Relaxed surfaces of TmTa3S6 (R32)

Miller indices refer to the conventional cell with roughly a = 5.8 Å, c = 20.9 Å. A slab's termination, or an adsorbate's site, needn't be the most stable one. Unless it was free, the lattice is the bulk crystal's, which may come from another functional.

A (0001) slab (24 S, 12 Ta and 4 Tm atoms), relaxed in r2SCAN:
40
Lattice="5.7774 0 0 0 10.0067 0 0 0 28.8513" pbc="T T F"
Tm 5.758 0.002 8.207
S 2.055 0.003 9.444
S 4.768 1.807 9.47
S 1.92 3.365 9.464
S 4.803 5.006 9.488
S 1.918 6.646 9.462
S 4.769 8.203 9.469
Ta 0.979 1.691 11.008
Ta 0.949 5.001 11.029
Ta 0.984 8.323 11.008
Ta 3.898 10.006 11.027
Ta 3.825 3.383 11.05
Ta 3.816 6.633 11.05
S 1.933 0.016 12.573
S 4.822 1.663 12.598
S 1.921 3.333 12.614
S 4.81 5.019 12.64
S 1.894 6.661 12.614
S 4.84 8.338 12.599
Tm 2.887 8.346 14.4
Tm 5.776 3.329 14.451
S 4.783 5.013 16.238
S 1.922 6.656 16.211
S 4.81 8.341 16.237
S 1.934 0.005 16.253
S 4.821 1.652 16.278
S 1.952 3.336 16.253
Ta 1.009 1.669 17.825
Ta 3.873 3.351 17.843
Ta 0.927 5.042 17.801
Ta 3.838 6.673 17.822
Ta 0.937 8.291 17.801
Ta 3.868 9.983 17.844
S 4.944 1.665 19.407
S 1.88 3.472 19.382
S 4.806 5.028 19.389
S 1.914 6.668 19.363
S 4.808 8.31 19.388
S 1.879 9.867 19.381
Tm 2.87 1.665 20.644

A (11-23) slab (48 S, 24 Ta and 8 Tm atoms), relaxed in r2SCAN with the first 40 atoms held:
80
Lattice="10.0067 0 0 -3.3356 14.7314 0 0 0 24.7913" pbc="T T F"
Ta 1.668 5.758 10.307
Ta 4.999 5.761 10.314
Ta 8.343 5.761 10.314
Ta 0 13.124 10.307
Ta 3.331 13.127 10.314
Ta 6.676 13.127 10.314
S 1.681 0.214 10.576
S 5.002 0.222 10.595
S 8.327 0.213 10.574
S 0.013 7.58 10.576
S 3.334 7.588 10.595
S 6.66 7.579 10.574
Tm 0 2.266 10.755
Tm -1.668 9.631 10.755
S 0.001 4.698 11.827
S 3.323 4.69 11.808
S 6.683 4.69 11.806
S -1.666 12.064 11.827
S 1.655 12.056 11.808
S 5.015 12.055 11.806
Ta -0.005 6.894 12.972
Ta 3.34 6.894 12.972
Ta 6.671 6.891 12.965
Ta -1.672 14.259 12.972
Ta 1.672 14.259 12.972
Ta 5.003 14.256 12.965
S 3.324 1.346 13.232
S 6.684 1.347 13.234
S 1.656 8.712 13.232
S 5.016 8.713 13.234
S -0.001 1.355 13.252
S -1.669 8.721 13.252
Tm 5.003 3.399 13.412
Tm 3.336 10.764 13.412
S 1.679 5.822 14.463
S 5.005 5.831 14.484
S 8.326 5.823 14.466
S 0.012 13.188 14.463
S 3.337 13.197 14.484
S 6.658 13.189 14.466
S 1.912 5.857 6.355
S 0.244 13.222 6.355
S 5.019 2.897 7.306
S 3.351 10.263 7.306
S 8.353 6.403 7.827
S 4.988 6.609 7.82
S 6.685 13.768 7.827
S 3.32 13.975 7.82
Ta 3.464 4.673 7.905
Ta 1.796 12.039 7.905
Ta 0.376 5.035 8.044
Ta -1.292 12.4 8.044
Tm 4.347 0.381 8.076
Ta 6.407 4.732 8.129
Tm 2.679 7.746 8.076
Ta 4.739 12.098 8.129
S 8.445 3.55 8.978
S 6.777 10.916 8.978
S 1.833 3.395 9.132
S 0.165 10.761 9.132
Ta -0.05 0.623 15.69
Ta 3.356 0.632 15.667
Ta 6.653 0.665 15.654
Ta -1.718 7.989 15.69
Ta 1.688 7.997 15.667
Ta 4.985 8.031 15.654
S 4.986 2.518 15.874
S 8.317 2.518 15.911
S 3.318 9.884 15.874
S 6.65 9.884 15.911
Tm 0.008 4.447 15.975
Tm -1.66 11.812 15.975
S 1.642 2.387 16.151
S -0.026 9.753 16.151
S -0.008 6.831 17.126
S 6.654 7.042 17.118
S 3.327 7.052 17.105
S -1.676 14.197 17.126
S 1.659 14.417 17.105
S 4.986 14.408 17.118

A (22-43) slab (48 S, 24 Ta and 8 Tm atoms), relaxed in r2SCAN with the first 30 atoms held:
80
Lattice="10.0067 0 0 1.6678 13.8558 0 0 0 26.5986" pbc="T T F"
S 1.679 0.775 11.231
S 8.326 0.775 11.233
S 5.005 0.771 11.252
Tm 1.668 12.651 11.802
S 1.656 3.847 11.886
S 5.016 3.847 11.888
S 8.338 3.843 11.907
Ta 3.331 9.137 12.04
Ta 6.676 9.137 12.04
Ta 10.007 9.138 12.032
S 1.655 7.402 12.646
S 5.015 7.402 12.643
S 8.34 7.397 12.665
Tm 3.336 5.422 13.214
S 1.666 10.469 13.32
S 4.992 10.474 13.298
S 8.352 10.474 13.3
Ta 1.668 1.909 13.445
Ta 4.999 1.908 13.452
Ta 8.343 1.908 13.452
S 3.323 0.173 14.058
S 6.683 0.173 14.056
S 10.008 0.168 14.078
Tm 6.671 12.049 14.627
S 3.334 3.24 14.733
S 6.66 3.245 14.711
S 10.02 3.245 14.713
Ta 1.672 8.534 14.865
Ta 5.003 8.536 14.857
Ta 8.334 8.534 14.865
S 6.616 0.877 7.131
S 1.747 10.306 7.144
S 3.384 0.875 7.158
S 6.672 10.853 7.701
Ta 4.996 2.546 8.18
Ta 2.006 2.427 8.291
Ta 7.988 2.414 8.301
S 9.99 0.981 8.516
S 9.933 4.09 8.684
S 3.353 4.285 8.757
S 6.644 4.323 8.826
Tm 6.682 13.338 8.783
Ta 1.719 9.781 9.257
Ta 5.218 9.813 9.478
Ta 8.111 9.81 9.454
S 9.961 8.072 9.693
S 6.666 7.897 9.815
S 3.41 8.099 9.752
Tm 8.449 5.898 10.259
S 9.985 11.131 10.406
S 3.385 11.164 10.431
Ta 9.997 2.468 10.632
Ta 3.35 2.507 10.678
Ta 6.661 2.512 10.683
S 6.685 11.26 10.772
S 10.02 6.718 15.367
S 6.675 6.759 15.362
S 3.314 6.752 15.495
Tm 1.64 11.865 15.735
Tm 8.31 4.737 16.188
S 3.359 9.85 16.196
S 6.715 9.859 16.169
Ta 3.307 1.27 16.275
Ta 6.635 1.305 16.251
Ta 9.975 1.337 16.296
S 9.997 9.811 16.276
S 6.652 13.411 16.89
S 9.988 13.46 16.928
S 3.285 13.452 16.952
Tm 3.279 4.586 17.203
Ta 9.928 7.738 17.48
Ta 6.755 7.837 17.528
S 1.634 2.608 17.603
S 4.93 2.562 17.571
S 8.286 2.581 17.616
Ta 3.628 7.911 17.666
S 5.135 6.051 18.153
S 8.367 6.233 18.422
S 1.783 6.756 18.708
S 5.19 9.083 18.965

A (11-23) slab (48 S, 24 Ta and 8 Tm atoms), relaxed in r2SCAN with the first 34 atoms held:
80
Lattice="10.0067 0 0 -3.3356 14.7314 0 0 0 25.9496" pbc="T T F"
Ta 1.668 5.758 11.466
Ta 4.999 5.761 11.473
Ta 8.343 5.761 11.473
Ta 0 13.124 11.466
Ta 3.331 13.127 11.473
Ta 6.676 13.127 11.473
S 1.681 0.214 11.735
S 8.327 0.213 11.733
S 0.013 7.58 11.735
S 6.66 7.579 11.733
S 5.002 0.222 11.753
S 3.334 7.588 11.753
Tm 0 2.266 11.913
Tm -1.668 9.631 11.913
S 0.001 4.698 12.985
S 3.323 4.69 12.967
S 6.683 4.69 12.965
S -1.666 12.064 12.985
S 1.655 12.056 12.967
S 5.015 12.055 12.965
Ta -0.005 6.894 14.13
Ta 3.34 6.894 14.13
Ta 6.671 6.891 14.123
Ta -1.672 14.259 14.13
Ta 1.672 14.259 14.13
Ta 5.003 14.256 14.123
S 3.324 1.346 14.39
S 6.684 1.347 14.392
S -0.001 1.355 14.41
S -1.669 8.721 14.41
S 1.656 8.712 14.39
S 5.016 8.713 14.392
Tm 5.003 3.399 14.571
Tm 3.336 10.764 14.571
S -1.891 10.94 6.926
S 5.149 3.209 7.617
S 3.335 10.531 7.578
S 1.912 2.71 8.695
S 8.443 6.057 8.93
S 1.764 6.416 8.949
Ta -1.768 11.898 8.88
S 0.019 13.625 8.928
S 5.12 6.544 8.973
S 6.58 13.686 9.023
Ta 3.486 4.623 9.061
Ta 6.462 4.556 9.136
Ta 1.888 11.918 9.065
Ta 4.775 11.959 9.091
S 3.275 13.886 9.064
Tm 3.386 8.487 9.328
Tm 4.16 1.399 9.371
Ta 0.384 4.443 9.407
S 8.336 3.425 10.346
S 0.007 10.833 10.267
S 6.586 10.817 10.326
S 4.923 3.472 10.702
S 3.315 10.81 10.667
S 8.284 5.697 15.577
S 1.693 5.767 15.586
S 5.025 5.842 15.657
S -0.015 13.202 15.674
S 3.343 13.226 15.689
S 6.661 13.206 15.747
Tm -1.687 11.098 15.769
Ta 0.175 0.72 16.646
Ta 3.345 0.72 16.719
Ta 6.535 0.721 16.728
Ta -1.553 7.857 16.721
Ta 4.906 8.028 16.72
Ta 1.719 7.938 16.77
S 4.992 2.616 17.002
S 3.317 9.875 17.01
Tm -0.019 4.363 17.084
S 0.007 9.693 17.175
S 6.753 9.476 17.394
S 8.391 2.116 17.585
S 1.697 2.317 17.559
S -0.039 6.712 18.273
S 3.408 7.029 18.269
S 1.625 14.499 18.256

A (22-43) slab (48 S, 24 Ta and 8 Tm atoms), relaxed in r2SCAN with the first 29 atoms held:
80
Lattice="10.0067 0 0 1.6678 13.8558 0 0 0 26.4763" pbc="T T F"
Tm 8.339 6.025 11.657
S 3.348 11.076 11.744
S 9.995 11.076 11.741
S 6.67 11.072 11.763
Ta 3.34 2.51 11.895
Ta 6.671 2.511 11.888
Ta 10.002 2.51 11.895
S 1.679 0.775 12.499
S 5.005 0.771 12.521
S 8.326 0.775 12.501
Tm 1.668 12.651 13.07
S 1.656 3.847 13.154
S 5.016 3.847 13.156
S 8.338 3.843 13.176
Ta 3.331 9.137 13.308
Ta 6.676 9.137 13.308
Ta 10.007 9.138 13.3
S 1.655 7.402 13.914
S 5.015 7.402 13.912
S 8.34 7.397 13.934
Tm 3.336 5.422 14.483
S 1.666 10.469 14.588
S 4.992 10.474 14.567
S 8.352 10.474 14.569
Ta 1.668 1.909 14.713
Ta 4.999 1.908 14.721
Ta 8.343 1.908 14.721
S 3.323 0.173 15.327
S 6.683 0.173 15.324
S 5.271 8.262 6.849
S 2.44 7.161 7.868
Ta 3.489 9.401 8.141
Ta 6.334 9.962 8.135
S 3.573 1.342 8.2
S 8.3 8.501 8.208
S 1.458 10.737 8.262
S 6.515 4.696 8.409
Ta 10.67 8.545 8.535
S 4.647 11.547 8.751
S 8.021 11.636 8.81
Tm 4.813 6.664 9.099
Ta 5.052 2.94 9.35
Ta 2.051 2.674 9.512
Ta 8.01 3.131 9.546
S 9.956 1.432 9.573
S 6.674 1.154 9.687
Tm 6.34 13.302 10.039
S 3.404 4.538 10.17
S 9.96 4.454 10.21
Ta 8.27 9.7 10.488
Ta 1.7 9.683 10.647
Ta 4.95 9.695 10.564
S 10.011 7.908 10.952
S 6.592 7.899 11.059
S 3.325 7.915 11.169
S 10.001 0.161 15.382
S 6.644 3.234 15.943
S 10.044 3.243 15.949
S 3.337 3.236 15.99
Ta 1.66 8.489 16.143
Ta 4.992 8.524 16.117
Ta 8.331 8.528 16.139
Tm 6.665 12.07 16.064
S 3.338 6.774 16.748
S 6.666 6.822 16.824
S 9.994 6.81 16.835
Tm 1.646 11.855 17.09
Tm 8.333 4.813 17.158
S 3.303 9.787 17.423
S 6.66 9.823 17.424
S 10.001 9.824 17.421
Ta 3.352 1.349 17.577
Ta 6.664 1.365 17.566
Ta 10.075 1.417 17.617
S 3.351 13.457 18.201
S 6.692 13.457 18.229
S 10.064 13.593 18.328
S 1.707 2.636 18.823
S 5.022 2.612 18.784
S 8.342 2.792 18.803

A (22-43) slab (48 S, 24 Ta and 8 Tm atoms), relaxed in r2SCAN with the first 30 atoms held:
80
Lattice="10.0067 0 0 1.6678 13.8558 0 0 0 26.6227" pbc="T T F"
S 3.323 1.377 11.235
S 6.683 1.378 11.233
S 10.008 1.373 11.255
Tm 6.671 13.254 11.804
S 3.334 4.445 11.91
S 6.66 4.45 11.888
S 10.02 4.449 11.89
Ta 1.672 9.739 12.042
Ta 5.003 9.74 12.034
Ta 8.334 9.739 12.042
S 6.658 8.004 12.648
S 10.018 8.004 12.646
S 3.337 8 12.667
Tm 8.339 6.025 13.216
S 3.348 11.076 13.303
S 6.67 11.072 13.322
S 9.995 11.076 13.3
Ta 6.671 2.511 13.447
Ta 3.34 2.51 13.454
Ta 10.002 2.51 13.454
S 1.679 0.775 14.058
S 5.005 0.771 14.08
S 8.326 0.775 14.06
Tm 1.668 12.651 14.629
S 1.656 3.847 14.713
S 5.016 3.847 14.715
S 8.338 3.843 14.735
Ta 3.331 9.137 14.867
Ta 6.676 9.137 14.867
Ta 10.007 9.138 14.859
S 1.579 1.34 7.141
S 8.38 1.309 7.189
S 3.516 11.331 7.253
S 9.852 11.303 7.252
Tm 1.671 13.048 7.982
Ta 2.945 2.874 8.326
Ta 7.018 2.885 8.304
Ta 9.962 2.932 8.267
S 4.974 1.48 8.543
S 4.88 4.597 8.649
S 1.583 4.796 8.748
S 8.365 4.761 8.656
Ta 3.53 10.31 9.297
Ta 9.83 10.312 9.313
S 1.704 8.626 9.693
Ta 6.685 10.246 9.678
S 5.031 8.435 9.763
S 8.355 8.48 9.816
Tm 3.328 6.416 10.194
S 1.684 11.667 10.319
S 4.95 11.768 10.533
S 8.405 11.774 10.525
Ta 4.995 3.053 10.636
Ta 1.658 3.102 10.713
Ta 8.347 3.103 10.709
S 1.64 7.343 15.439
S 5.037 7.369 15.442
S 8.386 7.383 15.549
S 4.929 10.478 16.087
S 8.392 10.517 16.083
Tm 3.345 5.382 16.198
S 1.691 10.485 16.205
Ta 1.654 1.92 16.259
Ta 4.979 1.895 16.276
Ta 8.335 1.88 16.283
S 10.006 0.185 16.912
S 3.307 0.206 16.99
S 6.656 0.201 17.009
Tm 8.222 5.137 17.128
Tm 6.639 12.083 17.215
Ta 1.761 8.508 17.537
S 3.324 3.201 17.599
S 6.64 3.205 17.562
S 9.986 3.266 17.558
Ta 5.002 8.541 17.553
Ta 8.338 8.671 17.659
S 3.334 6.941 18.428
S 6.793 6.926 18.419
S 6.58 10.012 18.862
S 10.125 8.93 19.182

A (11-20) slab (24 S, 12 Ta and 4 Tm atoms), relaxed in r2SCAN with the first 16 atoms held:
40
Lattice="7.5522 0 0 3.1325 8.9778 0 0 0 25.8971" pbc="T T F"
S 1.631 0.801 11.521
S 4.454 2.178 11.501
S 7.714 3.785 11.499
S 2.97 5.193 11.499
S 6.23 6.799 11.501
S 9.054 8.176 11.521
Tm 5.342 4.489 12.47
Ta 3.037 1.5 13.435
Ta 1.566 4.489 13.427
Ta 7.647 7.477 13.435
S 5.18 0.704 14.387
S 0.888 2.311 14.39
S 3.711 3.687 14.41
S 6.973 5.29 14.41
S 9.797 6.667 14.39
S 5.505 8.274 14.387
Ta 3.014 1.556 7.943
Ta 7.671 7.422 7.943
Ta 1.566 4.489 7.964
S 5.235 0.734 8.513
S 8.338 2.288 8.546
S 2.346 6.69 8.546
S 5.449 8.244 8.513
S 3.785 3.729 8.588
S 6.9 5.248 8.588
Tm 0 0 9.625
Ta 3.776 0 10.492
Ta 2.308 2.986 10.505
Ta 8.377 5.991 10.505
Tm 0 0 15.512
Ta 3.776 0 16.303
Ta 2.273 2.975 16.335
Ta 8.412 6.003 16.335
Tm 5.342 4.489 16.522
S 1.661 0.802 17.344
S 4.388 2.175 17.325
S 7.739 3.834 17.339
S 2.946 5.144 17.339
S 6.297 6.803 17.325
S 9.024 8.176 17.344

A (11-29) slab (36 S, 18 Ta and 6 Tm atoms), relaxed in r2SCAN with the first 20 atoms held:
60
Lattice="10.0067 0 0 -1.6678 11.0005 0 0 0 25.1421" pbc="T T F"
S 1.655 1.505 11.21
S 5.015 1.506 11.209
S 8.34 1.489 11.222
Ta 0 3.23 11.855
Ta 3.331 3.224 11.859
Ta 6.676 3.224 11.859
S -0.012 5.717 11.904
S 3.348 5.715 11.905
S 6.67 5.699 11.917
Tm 6.671 8.347 12.154
S 1.669 10.214 13.002
S 4.99 10.229 12.989
S 8.35 10.231 12.988
Ta 1.672 0.948 13.639
Ta 8.334 0.948 13.639
Ta 5.003 0.954 13.634
S 1.666 3.424 13.697
S 4.992 3.441 13.683
S 8.352 3.439 13.684
Tm 1.668 6.071 13.934
S 1.672 6.419 7.637
S 5.078 6.433 7.637
S 8.252 6.435 7.641
S 0.001 10.098 8.074
S 3.331 10.103 8.073
S 6.664 10.324 8.051
Ta -0.07 7.863 8.586
Ta 3.412 7.869 8.596
Ta 6.655 8.074 8.681
Tm 8.331 1.885 8.804
S 0.012 3.821 9.353
S 3.345 3.838 9.419
S 6.647 3.824 9.361
Tm 1.669 10.613 10.014
Ta 1.683 5.544 10.065
Ta 5 5.557 10.075
Ta 8.328 5.554 10.071
S 1.659 8.016 10.357
S 4.918 8.073 10.391
S 8.413 8.066 10.374
S -0.073 7.958 14.504
S 3.391 7.953 14.561
S 6.66 7.855 14.681
Ta 1.679 9.59 15.392
Ta 5.006 9.601 15.433
Ta 8.315 9.621 15.397
S 3.413 1.121 15.492
S 6.669 1.14 15.54
S -0.075 1.156 15.484
Tm 6.694 3.846 15.662
S 1.638 5.533 16.568
Ta -0.264 7.16 16.729
Ta 3.277 7.254 16.788
S 5.072 5.646 16.942
Ta 6.993 7.281 16.892
Tm 1.658 0.837 17.17
S 8.324 5.24 17.304
S 3.317 9.599 17.301
S 6.686 9.623 17.346
S 0 9.414 17.351

A (11-26) slab (60 S, 30 Ta and 10 Tm atoms), relaxed in r2SCAN with the first 40 atoms held:
100
Lattice="10.0067 0 0 -3.3356 17.8087 0 0 0 26.3075" pbc="T T F"
Tm 0 7.497 11.766
Tm 3.336 16.401 11.766
S -0.013 1.221 12.048
S 3.347 1.22 12.046
S 3.323 10.126 12.048
S 6.683 10.124 12.046
S 6.672 1.234 12.063
S 0.001 10.139 12.063
S 1.681 5.486 12.208
S 5.002 5.499 12.223
S 8.327 5.484 12.206
S -1.669 14.403 12.223
S 1.656 14.388 12.206
S 5.016 14.39 12.208
Ta 0.005 3.671 12.501
Ta 3.336 3.666 12.495
Ta 6.667 3.671 12.501
Ta -0.005 12.576 12.501
Ta 3.34 12.576 12.501
Ta 6.671 12.571 12.495
Tm 1.668 0.467 13.964
Tm 5.003 9.371 13.964
S 4.99 3.095 14.246
S 8.35 3.094 14.244
S -1.681 12 14.246
S 1.679 11.998 14.244
S 1.669 3.108 14.261
S 5.005 12.013 14.261
S -0.001 7.373 14.421
S 3.324 7.358 14.404
S 6.684 7.36 14.406
S 0.013 16.264 14.406
S 3.334 16.277 14.421
S 6.66 16.263 14.404
Ta 1.663 5.546 14.699
Ta 5.008 5.546 14.699
Ta 8.339 5.54 14.693
Ta -1.663 14.45 14.699
Ta 1.668 14.445 14.693
Ta 4.999 14.45 14.699
S 1.696 16.391 6.875
S 5.015 7.037 7.34
S -1.832 15.899 7.314
S 8.328 1.399 7.665
S 1.746 10.439 7.709
S -1.767 10.498 7.728
S 1.71 1.658 7.772
S 4.859 1.751 7.838
S 4.994 10.601 7.824
Ta -0.062 17.6 8.233
Ta 3.01 17.779 8.223
Ta -3.098 17.722 8.337
Ta 3.513 8.783 8.361
Ta 6.516 8.796 8.358
Ta -0.043 8.959 8.376
Tm 5.026 5.585 9.628
Tm -1.646 14.483 9.609
S 4.923 16.976 9.717
S 1.715 8.059 9.848
S 8.261 8.082 9.887
S -0.039 3.567 10.001
S 3.289 3.644 9.98
S 6.727 3.597 9.959
S 0.044 12.515 9.954
S 3.301 12.473 10.017
S 6.67 12.505 9.974
S 1.54 17.138 10.02
S -1.622 17.133 10.141
S 5.009 8.237 10.19
Ta 8.342 1.73 10.262
Ta 1.646 1.795 10.314
Ta 4.988 1.82 10.311
Ta 1.642 10.644 10.263
Ta -1.619 10.663 10.263
Ta 4.984 10.688 10.306
Tm 6.664 2.23 16.078
Tm -0.03 11.174 16.069
S 3.367 4.964 16.425
S 6.748 13.888 16.44
S -0.033 5.013 16.489
S 6.694 4.953 16.515
S 0.036 13.846 16.515
S 3.225 13.869 16.46
S 1.703 0.405 16.564
S 5.04 9.375 16.585
S 8.347 0.401 16.673
Ta 6.595 7.436 16.841
Ta 0.033 7.538 16.782
Ta 3.32 7.532 16.802
Ta 0.01 16.325 16.834
Ta 3.276 16.354 16.822
S 1.669 9.353 16.942
Ta 6.725 16.391 16.88
S 5.007 0.297 17.143
S -1.675 9.197 17.15
Tm 4.993 13.576 18.096
Tm 1.74 5.445 18.248
S 4.89 6.974 18.59
S -1.593 15.852 18.579
S 4.922 15.946 18.694

A (11-29) slab (72 S, 36 Ta and 12 Tm atoms), relaxed in r2SCAN with the first 42 atoms held:
120
Lattice="11.1262 0 0 3 19.7873 0 0 0 25.9756" pbc="T T F"
Tm 6.626 0.682 11.209
Tm 8.126 10.576 11.209
S 8.739 2.062 12.043
S 9.738 8.633 12.042
S 10.239 11.955 12.043
S 11.238 18.527 12.042
S 9.222 5.348 12.056
S 10.722 15.242 12.056
Ta 10.188 0.147 12.693
S 2.028 3.078 12.737
Ta 10.693 3.439 12.688
Ta 11.187 6.734 12.693
S 3.022 9.65 12.739
Ta 11.688 10.04 12.693
S 3.528 12.972 12.737
Ta 12.193 13.333 12.688
Ta 12.687 16.627 12.693
S 4.522 19.544 12.739
S 2.509 6.368 12.751
S 4.009 16.262 12.751
Tm 5.126 5.97 12.988
Tm 6.626 15.864 12.988
S 6.222 0.742 13.835
S 6.738 4.027 13.821
S 7.239 7.35 13.823
S 7.722 10.636 13.835
S 8.238 13.921 13.821
S 8.739 17.243 13.823
S 10.635 1.763 14.53
Ta 8.187 2.128 14.472
S 11.148 5.044 14.518
Ta 8.688 5.435 14.472
S 11.654 8.366 14.517
Ta 9.193 8.727 14.467
S 12.135 11.656 14.53
Ta 9.687 12.022 14.472
S 12.648 14.938 14.518
Ta 10.188 15.328 14.472
S 13.154 18.26 14.517
Ta 10.693 18.621 14.467
Tm 2.126 1.364 14.767
Tm 3.626 11.258 14.767
Tm 3.68 19.547 8.1
S 2.423 1.455 8.375
S 3.125 4.643 8.533
S 3.514 7.863 8.498
S 4.048 11.185 8.505
S 4.506 14.507 8.495
S 5.159 17.634 8.471
S 7.106 5.683 8.813
S 8.623 15.55 8.861
S 8.909 18.96 9.001
S 6.461 2.36 9.126
S 7.484 9.003 9.111
S 7.97 12.27 9.1
Ta 6.738 19.374 9.449
Ta 4.222 2.637 9.494
Ta 4.893 6.1 9.528
Ta 5.241 9.258 9.491
Ta 5.761 12.677 9.495
Ta 6.384 15.731 9.532
Tm 9.572 5.438 9.635
Tm 11.092 15.076 9.654
S 11.255 3.399 10.181
S 11.821 6.679 10.19
S 12.806 13.201 10.188
S 13.277 16.532 10.172
S 10.712 0.037 10.277
S 12.311 9.928 10.251
Ta 1.571 1.458 10.897
Ta 2.139 4.748 10.901
Ta 2.643 8.043 10.912
Ta 3.109 11.308 10.907
Ta 3.629 14.64 10.91
Ta 4.137 17.908 10.902
S 6.616 17.612 11.134
S 4.598 4.302 11.177
S 3.991 1.067 11.341
S 5.13 7.765 11.273
S 5.532 10.964 11.254
S 6.077 14.124 11.292
S 4.247 2.8 15.322
S 6.739 19.171 15.342
S 5.239 9.264 15.376
S 5.751 12.687 15.377
S 4.632 6.039 15.512
S 6.14 15.968 15.503
Ta 5.605 0.839 16.215
Ta 6.125 4.145 16.228
Ta 7.121 10.723 16.209
Ta 7.622 14.068 16.235
Ta 8.127 17.334 16.236
S 8.094 0.39 16.32
S 8.64 3.817 16.325
Ta 6.611 7.4 16.255
S 9.578 10.357 16.305
S 10.072 13.66 16.307
S 9.126 7.054 16.365
S 10.637 16.944 16.368
Tm 11.794 6.687 16.527
Tm 13.295 16.485 16.528
S 1.599 1.445 17.395
S 3.071 11.346 17.384
Ta 3.468 3.108 17.539
Ta 4.632 9.522 17.621
Ta 5.11 12.616 17.622
Ta 6.019 19.187 17.567
Ta 4.011 5.852 17.72
Ta 5.624 16.261 17.717
S 2.709 7.984 17.764
S 3.726 14.672 17.843
Tm 8.057 2.152 18.022
S 3.922 17.99 17.965
S 1.809 4.811 18.119
S 6.916 9.077 18.094
S 7.419 12.365 18.079
S 8.346 19.001 18.118
S 5.646 2.519 18.18
S 6.37 5.759 18.176
S 7.9 15.698 18.154

A (21-37) slab (42 S, 21 Ta and 7 Tm atoms), relaxed in r2SCAN with the first 26 atoms held:
70
Lattice="11.1262 0 0 -0.6263 11.1085 0 0 0 26.5039" pbc="T T F"
S 3.022 0.662 11.328
Tm 3 9.183 11.401
S 7.095 10.302 11.461
Ta 0.562 0.465 11.668
S 0.383 9.135 11.862
S 5.113 7.689 12.006
Ta 9.06 8.962 12.189
S 9.528 6.524 12.404
S 3.111 5.088 12.515
Ta 7.067 6.347 12.723
S 7.522 3.921 12.912
Tm 8.126 1.333 12.986
S 1.096 2.452 13.045
Ta 5.062 3.724 13.253
S 5.509 1.284 13.446
S 9.613 10.947 13.59
Ta 3.06 1.112 13.774
S 2.901 9.783 13.989
S 7.611 8.346 14.1
Ta 0.441 9.606 14.308
S 0.896 7.179 14.497
Tm 1.5 4.592 14.57
S 5.595 5.711 14.63
Ta 9.562 6.982 14.837
S 10.009 4.543 15.031
S 3.613 3.097 15.175
S 6.692 7.853 7.501
S 10.803 4.614 7.829
S 4.362 5.104 7.999
S 7.538 1.21 8.316
Ta 4.633 7.671 8.418
Tm 5.226 2.585 8.525
S 2.58 2.44 8.611
Ta 1.975 4.789 8.82
S 0.341 0.174 9.112
Ta 0.242 2.642 9.278
S 4.454 9.868 9.278
S 9.093 8.613 9.644
Ta 8.436 11.041 9.604
S 2.476 7.065 9.69
Tm 9.663 6.067 9.859
Ta 6.645 8.338 10.071
S 7.085 5.835 10.248
Ta 4.545 5.671 10.54
S 0.588 4.528 10.801
S 9.698 1.897 10.946
S 5.066 3.274 10.884
Ta 2.565 3.09 11.115
Ta 7.563 4.357 15.376
S 8.12 1.904 15.47
S 1.618 0.524 15.703
Ta 5.621 1.748 15.864
S 5.495 10.4 15.908
Tm 5.962 7.804 16.089
S 10.053 8.986 16.204
Ta 2.927 10.256 16.434
S 8.096 6.338 16.828
S 3.431 7.91 16.882
Ta 0.885 7.659 16.97
S 1.457 5.211 17.088
S 6.201 3.657 17.367
Ta 10.175 5.071 17.383
Tm 10.987 0.04 17.702
Ta 8.006 2.115 17.772
S 4.409 0.922 17.944
S 10.404 2.759 18.117
Ta 6.046 11.089 18.14
S 1.346 9.728 18.344
S 10.642 6.914 18.83
S 8.742 0.09 19.289
